Relaxed surfaces of AlInPd4 (Pmn21)

Miller indices refer to the conventional cell with roughly a = 4.1 Å, b = 5.5 Å, c = 8.0 Å. A slab's termination, or an adsorbate's site, needn't be the most stable one. Unless it was free, the lattice is the bulk crystal's, which may come from another functional.

A (120) slab (10 Al, 10 In and 40 Pd atoms), relaxed in r2SCAN+rVV10:
60
Lattice="8.0416 0 0 0 9.9287 0 0 0 24.2459" pbc="T T F"
In 4.839 6.395 7.045
Pd 5.776 3.901 7.305
Pd 6.29 9.027 7.306
Pd 4.613 1.421 7.438
Al 7.231 1.438 7.471
Pd 7.471 6.187 7.531
In 0.879 8.459 7.602
Pd 1.799 1.098 7.814
Pd 0.486 3.606 7.808
Pd 2.263 5.967 7.846
Pd 3.509 8.58 7.761
Al 3.097 3.497 7.854
Pd 4.544 4.88 9.55
Pd 5.809 7.354 9.496
Pd 6.263 2.499 9.561
Al 7.197 4.894 9.602
In 4.874 9.877 9.604
Pd 7.538 9.69 9.716
Pd 3.439 2.17 9.969
Pd 0.553 7.057 10.043
Al 3.183 7.051 9.99
In 0.804 2.04 10.14
Pd 1.801 4.531 10.093
Pd 2.257 9.465 10.179
In 4.831 3.401 11.847
Pd 6.274 5.888 11.756
Al 7.2 8.321 11.843
Pd 5.836 0.883 11.878
Pd 4.565 8.302 11.862
Pd 7.467 3.183 12.129
Pd 3.447 5.65 12.117
Pd 0.544 0.531 12.384
Al 3.179 0.512 12.403
In 0.81 5.432 12.399
Pd 1.816 7.95 12.368
Pd 2.253 2.945 12.49
In 4.824 6.793 14.106
Pd 6.278 9.297 14.067
Pd 4.574 1.776 14.203
Pd 5.822 4.302 14.153
Al 7.204 1.782 14.256
Pd 7.46 6.663 14.276
Pd 3.517 9.072 14.53
Al 3.176 3.939 14.643
In 0.853 8.885 14.642
Pd 0.523 3.953 14.696
Pd 2.242 6.334 14.685
Pd 1.789 1.479 14.75
Pd 6.284 2.866 16.4
Pd 4.507 5.227 16.438
Al 7.118 5.337 16.392
Pd 5.82 7.735 16.432
Pd 7.53 0.253 16.485
In 4.9 0.374 16.644
Pd 3.45 2.646 16.715
Pd 0.592 7.412 16.808
Al 3.211 7.395 16.775
Pd 1.755 4.932 16.941
Pd 2.269 9.735 16.94
In 0.818 2.438 17.201

A (103) slab (10 Al, 10 In and 40 Pd atoms), relaxed in r2SCAN+rVV10 with the first 12 atoms held:
60
Lattice="5.5535 0 0 0 14.7336 0 0 0 23.7239" pbc="T T F"
Pd 5.179 1.231 11.723
Pd 1.032 3.647 11.662
Al 5.172 6.12 11.689
Pd 0.374 8.598 11.723
Pd 4.521 11.014 11.662
Al 0.381 13.487 11.689
Pd 2.133 6.278 11.931
Pd 3.42 13.644 11.931
In 2.472 1.392 11.97
In 3.081 8.759 11.97
Pd 3.892 3.907 12.062
Pd 1.661 11.274 12.062
In 3.135 0.978 7.225
In 2.419 8.345 7.225
Pd 4.545 3.296 7.321
Pd 1.008 10.663 7.321
Pd 0.398 0.785 7.357
Al 0.416 5.66 7.401
Pd 3.346 5.829 7.438
Pd 5.155 8.152 7.357
Al 5.138 13.027 7.401
Pd 2.208 13.196 7.438
Pd 1.696 3.415 7.568
Pd 3.857 10.781 7.568
Pd 1.095 7.105 9.428
Pd 4.458 14.472 9.428
Al 0.388 2.236 9.456
Al 5.166 9.603 9.456
Pd 3.397 2.312 9.65
Pd 5.135 4.696 9.568
Pd 2.157 9.678 9.65
Pd 0.418 12.063 9.568
In 2.459 4.818 9.724
In 3.095 12.185 9.724
Pd 3.914 7.358 9.797
Pd 1.64 14.724 9.797
Pd 1.025 0.206 13.912
Al 5.161 2.677 13.939
Pd 0.382 5.145 13.919
Pd 4.528 7.573 13.912
Al 0.393 10.044 13.939
Pd 5.171 12.512 13.919
Pd 2.136 2.817 14.196
In 3.093 5.321 14.204
Pd 3.418 10.184 14.196
In 2.46 12.687 14.204
Pd 3.876 0.504 14.329
Pd 1.677 7.871 14.329
Pd 4.525 4.173 16.135
Al 0.277 6.555 16.066
Pd 1.028 11.539 16.135
Al 5.277 13.922 16.066
Pd 0.319 1.694 16.163
Pd 5.234 9.061 16.163
Pd 1.679 4.463 16.391
Pd 3.334 6.789 16.414
Pd 3.875 11.829 16.391
Pd 2.22 14.156 16.414
In 3.098 1.958 16.636
In 2.455 9.325 16.636

A (010) slab (4 Al, 4 In and 16 Pd atoms), relaxed in r2SCAN+rVV10:
24
Lattice="4.1152 0 0 0 8.0416 0 0 0 24.8375" pbc="T T F"
In 2.058 3.213 7.201
Pd 2.058 0.529 7.703
Pd 2.058 5.757 8.072
Pd 0 2.21 8.594
Pd 0 7.486 9.21
Al 0 4.89 9.28
Pd 2.058 3.471 10.043
Al 2.058 0.81 10.091
Pd 2.058 6.251 10.703
Pd 0 1.786 11.287
Pd 0 4.6 11.818
In 0 7.246 12.074
In 2.058 3.225 12.763
Pd 2.058 0.579 13.02
Pd 2.058 5.807 13.551
Pd 0 2.231 14.135
Al 0 4.831 14.747
Pd 0 7.492 14.795
Al 2.058 0.869 15.558
Pd 2.058 3.465 15.627
Pd 2.058 6.231 16.244
Pd 0 1.736 16.765
Pd 0 4.55 17.135
In 0 7.234 17.636

A (001) slab (4 Al, 4 In and 16 Pd atoms), relaxed in r2SCAN+rVV10 with the first 10 atoms held:
24
Lattice="4.1152 0 0 0 5.5535 0 0 0 29.3313" pbc="T T F"
In 2.058 3.081 11.486
Pd 0 4.521 12.459
Pd 0 1.661 12.935
Al 2.058 0.381 13.831
Pd 2.058 3.42 14.12
Pd 0 5.179 15.212
In 0 2.472 15.507
Pd 2.058 1.032 16.479
Pd 2.058 3.892 16.956
Al 0 5.172 17.852
In 0 2.431 7.365
Pd 0 5.13 7.453
Pd 2.058 1.052 8.506
Pd 2.058 3.836 8.851
Al 0 5.103 9.895
Pd 0 2.14 10.086
Pd 2.058 0.385 11.192
Pd 0 2.141 18.161
Pd 2.058 0.367 19.181
In 2.058 3.113 19.556
Pd 0 4.577 20.688
Pd 0 1.712 21.031
Al 2.058 0.333 21.687
Pd 2.058 3.337 22.139

A (110) slab (8 Al, 8 In and 32 Pd atoms), relaxed in r2SCAN+rVV10:
48
Lattice="6.912 0 0 0 8.0416 0 0 0 27.141" pbc="T T F"
Pd 3.68 5.653 7.315
Pd 4.091 0.545 7.665
Al 4.109 3.145 7.822
In 1.232 4.799 7.826
Pd 1.677 7.415 8.225
Pd 1.888 2.244 8.551
Pd 5.852 6.256 8.786
In 6.476 0.815 8.955
Pd 6.236 3.454 9.071
Al 3.642 7.212 9.731
Pd 3.548 4.589 9.781
Pd 4.138 1.796 10.09
Pd 1.183 5.829 10.456
Pd 1.693 0.548 10.873
Al 1.708 3.178 10.901
In 5.743 4.891 11.288
Pd 5.96 7.566 11.361
Pd 6.377 2.291 11.758
Pd 3.322 6.315 12.108
Pd 3.757 3.469 12.365
In 3.986 0.83 12.578
Pd 1.091 4.588 12.973
Al 1.046 7.22 12.955
Pd 1.617 1.85 13.373
Pd 5.644 5.871 13.768
Pd 6.17 0.567 14.168
Al 6.214 3.2 14.186
In 3.275 4.851 14.563
Pd 3.504 7.49 14.776
Pd 3.939 2.294 15.033
Pd 0.884 6.312 15.383
Pd 1.301 3.546 15.78
In 1.518 0.87 15.853
Al 5.553 7.199 16.24
Pd 5.568 4.569 16.268
Pd 6.077 1.808 16.685
Pd 3.122 5.817 17.051
Pd 3.712 0.568 17.36
Al 3.618 3.191 17.41
Pd 1.025 7.475 18.07
In 0.785 4.835 18.186
Pd 1.409 2.235 18.355
Pd 5.373 6.265 18.59
Pd 5.584 3.394 18.916
In 6.029 0.778 19.315
Al 3.152 7.166 19.319
Pd 3.17 4.566 19.476
Pd 3.581 1.633 19.826
